Relaxed structures from a DFT study of Ti(CH3CH(CH2)CH3)I3 adsorbed on Al-terminated Al3Ti(110)

They can include metastable forms and reference structures, such as a clean host or a free molecule. Learned potentials proposed many of the starting structures, and made any amorphous part.

A slab (Al66C4H9I3Ti19, net moment 0.4 μB), relaxed in rev-vdW-DF2 with the first 48 atoms held:
101
Lattice="10.842 0 0 -2.7105 12.9145 0 0 0 27.5" pbc="T T F"
Al 1.355 2.152 6
Al 4.066 2.152 6
Al 6.776 2.152 6
Al 9.487 2.152 6
Al -1.355 6.457 6
Al 1.355 6.457 6
Al 4.066 6.457 6
Al 6.776 6.457 6
Al -1.355 10.762 6
Al 1.355 10.762 6
Al 4.066 10.762 6
Al 6.776 10.762 6
Al 0 0 7.355
Ti 2.711 0 7.355
Al 5.421 0 7.355
Ti 8.132 0 7.355
Ti 0 4.305 7.355
Al 2.71 4.305 7.355
Ti 5.421 4.305 7.355
Al 8.132 4.305 7.355
Al 0 8.61 7.355
Ti 2.711 8.61 7.355
Al 5.421 8.61 7.355
Ti 8.131 8.61 7.355
Al 1.355 2.152 8.71
Al 4.066 2.152 8.71
Al 6.776 2.152 8.71
Al 9.487 2.152 8.71
Al -1.355 6.457 8.71
Al 1.355 6.457 8.71
Al 4.066 6.457 8.71
Al 6.776 6.457 8.71
Al -1.355 10.762 8.71
Al 1.355 10.762 8.71
Al 4.066 10.762 8.71
Al 6.776 10.762 8.71
Ti 0 0 10.066
Al 2.711 0 10.066
Ti 5.421 0 10.066
Al 8.132 0 10.066
Al 0 4.305 10.066
Ti 2.71 4.305 10.066
Al 5.421 4.305 10.066
Ti 8.132 4.305 10.066
Ti 0 8.61 10.066
Al 2.711 8.61 10.066
Ti 5.421 8.61 10.066
Al 8.131 8.61 10.066
Al 1.353 2.149 11.411
Al 4.064 2.152 11.404
Al 6.776 2.158 11.408
Al 9.484 2.156 11.413
Al -1.351 6.466 11.375
Al 1.36 6.459 11.365
Al 4.063 6.454 11.367
Al -1.357 10.761 11.405
Al 1.361 10.762 11.379
Al 4.066 10.756 11.368
Al 6.774 10.753 11.384
Al 6.78 6.461 11.455
Ti 0.001 4.317 12.763
Ti 5.411 4.327 12.785
Ti 2.711 8.609 12.763
Ti 8.138 8.612 12.842
Ti 0.009 12.896 12.769
Ti 5.418 12.899 12.766
Al 0.013 8.617 12.926
Al 5.417 8.601 12.919
Al 5.425 0.021 12.96
Al 2.707 4.269 12.96
Al 8.117 4.338 13.013
Al -2.706 12.901 12.987
Al 1.379 6.452 14.009
Al 4.029 6.457 13.985
Al 1.384 10.764 14.021
Al 4.043 10.76 14.022
Al 1.349 2.146 14.073
Al 4.061 2.133 14.055
Al 6.783 2.143 14.06
Al 9.487 2.153 14.07
Al -1.342 6.438 14.061
Al -1.33 10.781 14.131
Al 6.766 10.773 14.079
Al 6.74 6.487 14.299
Ti 8.103 8.528 15.619
H 5.177 4.39 15.94
C 6.614 6.751 16.422
H 5.583 7.122 16.57
H 7.578 4.796 16.655
I -0.682 6.838 16.709
I 5.978 10.183 16.682
I -1.096 10.594 16.835
C 5.46 4.556 16.99
C 6.75 5.367 17.12
H 7.208 7.449 17.079
H 5.569 3.568 17.466
H 4.626 5.082 17.485
C 7.073 5.547 18.61
H 8.011 6.099 18.762
H 7.17 4.569 19.108
H 6.262 6.102 19.11

A slab (Al66C4H9I3Ti19, net moment 0.4 μB), relaxed in rev-vdW-DF2 with the first 48 atoms held:
101
Lattice="10.842 0 0 -2.7105 12.9145 0 0 0 27.5" pbc="T T F"
Al 1.355 2.152 6
Al 4.066 2.152 6
Al 6.776 2.152 6
Al 9.487 2.152 6
Al -1.355 6.457 6
Al 1.355 6.457 6
Al 4.066 6.457 6
Al 6.776 6.457 6
Al -1.355 10.762 6
Al 1.355 10.762 6
Al 4.066 10.762 6
Al 6.776 10.762 6
Al 0 0 7.355
Ti 2.711 0 7.355
Al 5.421 0 7.355
Ti 8.132 0 7.355
Ti 0 4.305 7.355
Al 2.71 4.305 7.355
Ti 5.421 4.305 7.355
Al 8.132 4.305 7.355
Al 0 8.61 7.355
Ti 2.711 8.61 7.355
Al 5.421 8.61 7.355
Ti 8.131 8.61 7.355
Al 1.355 2.152 8.71
Al 4.066 2.152 8.71
Al 6.776 2.152 8.71
Al 9.487 2.152 8.71
Al -1.355 6.457 8.71
Al 1.355 6.457 8.71
Al 4.066 6.457 8.71
Al 6.776 6.457 8.71
Al -1.355 10.762 8.71
Al 1.355 10.762 8.71
Al 4.066 10.762 8.71
Al 6.776 10.762 8.71
Ti 0 0 10.066
Al 2.711 0 10.066
Ti 5.421 0 10.066
Al 8.132 0 10.066
Al 0 4.305 10.066
Ti 2.71 4.305 10.066
Al 5.421 4.305 10.066
Ti 8.132 4.305 10.066
Ti 0 8.61 10.066
Al 2.711 8.61 10.066
Ti 5.421 8.61 10.066
Al 8.131 8.61 10.066
Al 1.35 2.143 11.411
Al 4.064 2.152 11.412
Al 6.777 2.159 11.407
Al 9.484 2.15 11.413
Al 1.362 6.454 11.378
Al 4.066 6.462 11.371
Al 6.775 6.468 11.387
Al 9.485 6.459 11.406
Al -1.351 10.753 11.371
Al 1.358 10.758 11.368
Al 4.061 10.767 11.365
Al 6.781 10.763 11.454
Ti 0.008 4.315 12.77
Ti 5.418 4.329 12.773
Ti 2.71 8.607 12.756
Ti 8.137 8.612 12.843
Ti -0.001 12.896 12.764
Ti 5.409 12.899 12.778
Al 0.013 8.603 12.921
Al 5.417 8.617 12.925
Al 5.418 0.031 12.964
Al 2.712 4.277 12.966
Al 8.137 4.324 12.989
Al 8.116 12.885 12.996
Al 1.382 6.453 14.02
Al 4.04 6.46 14.022
Al 1.382 10.759 14.017
Al 4.03 10.751 13.982
Al 1.35 2.152 14.068
Al 4.063 2.154 14.075
Al 6.775 2.167 14.06
Al 9.485 2.155 14.068
Al -1.331 6.441 14.135
Al 6.765 6.457 14.083
Al -1.341 10.778 14.053
Al 6.731 10.76 14.293
Ti 8.097 8.715 15.615
H 4.88 12.66 16.004
C 6.807 10.695 16.422
H 4.693 10.184 16.633
H 7.382 11.633 16.556
I 5.93 7.194 16.662
I -0.579 10.363 16.687
I -1.154 6.619 16.843
C 4.932 12.294 17.041
H 7.395 9.99 17.071
C 5.434 10.85 17.124
H 3.928 12.387 17.485
H 8.324 0.05 17.593
C 5.52 10.439 18.601
H 5.864 9.401 18.719
H 4.537 10.529 19.089
H 6.226 11.095 19.135

A slab (Al66C4H9I3Ti19, net moment 0.4 μB), relaxed in rev-vdW-DF2 with the first 48 atoms held:
101
Lattice="10.842 0 0 -2.7105 12.9145 0 0 0 27.5" pbc="T T F"
Al 1.355 2.152 6
Al 4.066 2.152 6
Al 6.776 2.152 6
Al 9.487 2.152 6
Al -1.355 6.457 6
Al 1.355 6.457 6
Al 4.066 6.457 6
Al 6.776 6.457 6
Al -1.355 10.762 6
Al 1.355 10.762 6
Al 4.066 10.762 6
Al 6.776 10.762 6
Al 0 0 7.355
Ti 2.711 0 7.355
Al 5.421 0 7.355
Ti 8.132 0 7.355
Ti 0 4.305 7.355
Al 2.71 4.305 7.355
Ti 5.421 4.305 7.355
Al 8.132 4.305 7.355
Al 0 8.61 7.355
Ti 2.711 8.61 7.355
Al 5.421 8.61 7.355
Ti 8.131 8.61 7.355
Al 1.355 2.152 8.71
Al 4.066 2.152 8.71
Al 6.776 2.152 8.71
Al 9.487 2.152 8.71
Al -1.355 6.457 8.71
Al 1.355 6.457 8.71
Al 4.066 6.457 8.71
Al 6.776 6.457 8.71
Al -1.355 10.762 8.71
Al 1.355 10.762 8.71
Al 4.066 10.762 8.71
Al 6.776 10.762 8.71
Ti 0 0 10.066
Al 2.711 0 10.066
Ti 5.421 0 10.066
Al 8.132 0 10.066
Al 0 4.305 10.066
Ti 2.71 4.305 10.066
Al 5.421 4.305 10.066
Ti 8.132 4.305 10.066
Ti 0 8.61 10.066
Al 2.711 8.61 10.066
Ti 5.421 8.61 10.066
Al 8.131 8.61 10.066
Al 6.773 2.149 11.366
Al 1.36 2.161 11.381
Al 4.07 2.154 11.366
Al 9.49 2.159 11.446
Al 9.485 6.449 11.384
Al 1.352 6.456 11.41
Al 4.071 6.458 11.38
Al 6.775 6.451 11.369
Al -1.358 10.763 11.411
Al 1.354 10.758 11.411
Al 4.066 10.763 11.413
Al 6.776 10.767 11.409
Ti 2.713 0.012 12.766
Ti 8.122 0.025 12.783
Ti 0.006 4.31 12.843
Ti 5.422 4.303 12.761
Ti 2.72 8.594 12.772
Ti 8.128 8.595 12.767
Al 2.725 4.311 12.926
Al 8.126 4.299 12.912
Al 10.832 0.033 13.001
Al 0.005 8.593 12.988
Al 5.423 8.639 12.967
Al 2.706 12.877 12.955
Al 4.091 2.147 14.008
Al 6.74 2.147 13.984
Al 4.091 6.46 14.022
Al 6.749 6.455 14.026
Al 1.377 2.138 14.075
Al 1.378 6.463 14.143
Al 9.473 6.467 14.08
Al -1.356 10.762 14.066
Al 1.351 10.756 14.072
Al 4.066 10.761 14.074
Al 6.781 10.764 14.063
Al 9.466 2.169 14.248
Ti -0.08 4.199 15.635
H 8.275 0.497 16.133
H 10.765 0.071 16.233
C 9.203 2.441 16.344
H 8.265 3.019 16.414
I 2.016 2.613 16.731
I 8.657 5.9 16.688
I 1.55 6.336 16.84
C 8.898 1.015 16.89
C 10.132 0.152 17.132
H 9.883 2.905 17.11
H 7.12 12.048 17.424
H -0.086 0.564 17.941
H 7.12 1.678 17.983
C 8.055 1.125 18.166
H 7.792 0.125 18.546
H 8.612 1.653 18.958

A slab (Al66C4H9I3Ti19, net moment 0.4 μB), relaxed in rev-vdW-DF2 with the first 48 atoms held:
101
Lattice="10.842 0 0 -2.7105 12.9145 0 0 0 27.5" pbc="T T F"
Al 1.355 2.152 6
Al 4.066 2.152 6
Al 6.776 2.152 6
Al 9.487 2.152 6
Al -1.355 6.457 6
Al 1.355 6.457 6
Al 4.066 6.457 6
Al 6.776 6.457 6
Al -1.355 10.762 6
Al 1.355 10.762 6
Al 4.066 10.762 6
Al 6.776 10.762 6
Al 0 0 7.355
Ti 2.711 0 7.355
Al 5.421 0 7.355
Ti 8.132 0 7.355
Ti 0 4.305 7.355
Al 2.71 4.305 7.355
Ti 5.421 4.305 7.355
Al 8.132 4.305 7.355
Al 0 8.61 7.355
Ti 2.711 8.61 7.355
Al 5.421 8.61 7.355
Ti 8.131 8.61 7.355
Al 1.355 2.152 8.71
Al 4.066 2.152 8.71
Al 6.776 2.152 8.71
Al 9.487 2.152 8.71
Al -1.355 6.457 8.71
Al 1.355 6.457 8.71
Al 4.066 6.457 8.71
Al 6.776 6.457 8.71
Al -1.355 10.762 8.71
Al 1.355 10.762 8.71
Al 4.066 10.762 8.71
Al 6.776 10.762 8.71
Ti 0 0 10.066
Al 2.711 0 10.066
Ti 5.421 0 10.066
Al 8.132 0 10.066
Al 0 4.305 10.066
Ti 2.71 4.305 10.066
Al 5.421 4.305 10.066
Ti 8.132 4.305 10.066
Ti 0 8.61 10.066
Al 2.711 8.61 10.066
Ti 5.421 8.61 10.066
Al 8.131 8.61 10.066
Al 6.774 2.147 11.413
Al 1.36 2.16 11.41
Al 4.067 2.154 11.409
Al 9.487 2.151 11.411
Al 1.351 6.466 11.382
Al 4.064 6.464 11.445
Al 6.781 6.453 11.364
Al 9.483 6.459 11.368
Al -1.361 10.764 11.378
Al 1.357 10.761 11.41
Al 4.067 10.754 11.385
Al 6.776 10.755 11.371
Ti -0.001 4.323 12.768
Ti 5.43 4.324 12.78
Ti 2.704 8.615 12.842
Ti 8.13 8.608 12.761
Ti -0.008 12.906 12.768
Ti 5.424 12.893 12.771
Al -0.015 8.615 12.926
Al 5.426 8.606 12.912
Al -0.002 0.03 12.968
Al 2.721 4.336 13.002
Al 8.135 4.27 12.954
Al 2.705 12.898 12.987
Al 6.811 6.451 13.981
Al 9.461 6.454 14.01
Al -1.379 10.767 14.02
Al 6.805 10.758 14.026
Al 4.065 2.148 14.063
Al 1.359 2.155 14.065
Al 6.774 2.15 14.072
Al 9.487 2.153 14.074
Al 1.334 6.443 14.077
Al 1.332 10.77 14.141
Al 4.079 10.771 14.081
Al 4.087 6.473 14.244
Ti 2.794 8.504 15.632
H 5.278 4.799 16.118
H 2.787 4.377 16.229
C 4.355 6.743 16.339
H 5.293 7.32 16.41
I 0.704 6.919 16.734
I 4.898 10.2 16.689
I 1.163 10.644 16.838
C 4.66 5.315 16.879
C 3.425 4.453 17.124
H 3.675 7.205 17.105
H 3.728 3.433 17.409
H 2.808 4.861 17.939
H 6.442 5.973 17.968
C 5.508 5.42 18.153
H 5.773 4.418 18.526
H 4.954 5.944 18.949

A slab (Al66C4H9I3Ti19, net moment 0.5 μB), relaxed in rev-vdW-DF2 with the first 48 atoms held:
101
Lattice="10.842 0 0 -2.7105 12.9145 0 0 0 27.5" pbc="T T F"
Al 1.355 2.152 6
Al 4.066 2.152 6
Al 6.776 2.152 6
Al 9.487 2.152 6
Al -1.355 6.457 6
Al 1.355 6.457 6
Al 4.066 6.457 6
Al 6.776 6.457 6
Al -1.355 10.762 6
Al 1.355 10.762 6
Al 4.066 10.762 6
Al 6.776 10.762 6
Al 0 0 7.355
Ti 2.711 0 7.355
Al 5.421 0 7.355
Ti 8.132 0 7.355
Ti 0 4.305 7.355
Al 2.71 4.305 7.355
Ti 5.421 4.305 7.355
Al 8.132 4.305 7.355
Al 0 8.61 7.355
Ti 2.711 8.61 7.355
Al 5.421 8.61 7.355
Ti 8.131 8.61 7.355
Al 1.355 2.152 8.71
Al 4.066 2.152 8.71
Al 6.776 2.152 8.71
Al 9.487 2.152 8.71
Al -1.355 6.457 8.71
Al 1.355 6.457 8.71
Al 4.066 6.457 8.71
Al 6.776 6.457 8.71
Al -1.355 10.762 8.71
Al 1.355 10.762 8.71
Al 4.066 10.762 8.71
Al 6.776 10.762 8.71
Ti 0 0 10.066
Al 2.711 0 10.066
Ti 5.421 0 10.066
Al 8.132 0 10.066
Al 0 4.305 10.066
Ti 2.71 4.305 10.066
Al 5.421 4.305 10.066
Ti 8.132 4.305 10.066
Ti 0 8.61 10.066
Al 2.711 8.61 10.066
Ti 5.421 8.61 10.066
Al 8.131 8.61 10.066
Al 6.776 2.15 11.359
Al 1.361 2.163 11.355
Al 4.069 2.16 11.367
Al 9.487 6.448 11.399
Al 1.354 6.455 11.404
Al 4.074 6.46 11.377
Al 6.777 6.455 11.373
Al -1.359 10.765 11.413
Al 1.352 10.757 11.412
Al 4.065 10.762 11.414
Al 6.772 10.765 11.416
Al 9.496 2.15 11.457
Ti 2.71 0.008 12.754
Ti 8.123 0.021 12.781
Ti 0.014 4.299 12.839
Ti 5.425 4.306 12.752
Ti 2.72 8.59 12.774
Ti 8.13 8.592 12.78
Al 2.731 4.312 12.906
Al 8.129 4.303 12.92
Al 10.827 0.015 12.984
Al 0.003 8.584 13.002
Al 5.425 8.638 12.967
Al 2.704 12.882 12.979
Al 1.364 2.118 14.009
Al 4.098 2.161 14.034
Al 6.753 2.15 13.976
Al 4.1 6.452 14.02
Al 6.755 6.453 14.021
Al 9.477 6.439 14.11
Al 1.379 6.468 14.13
Al -1.353 10.755 14.072
Al 1.351 10.75 14.074
Al 4.066 10.758 14.075
Al 6.777 10.771 14.076
Al 9.442 2.179 14.297
Ti 0.06 4.147 15.611
H 10.039 1.117 16.253
C 9.719 2.171 16.426
H 6.873 2.751 16.379
H 7.1 0.963 16.485
I 2.469 2.509 16.589
I 8.751 5.651 16.707
I 1.664 6.223 16.834
C 7.197 1.917 17.031
H -0.21 2.542 16.96
C 8.623 2.139 17.524
H 6.489 1.89 17.875
H 8.64 3.118 18.03
H 8.963 0.066 18.116
C 8.993 1.073 18.565
H 10.007 1.234 18.961
H 8.289 1.087 19.412
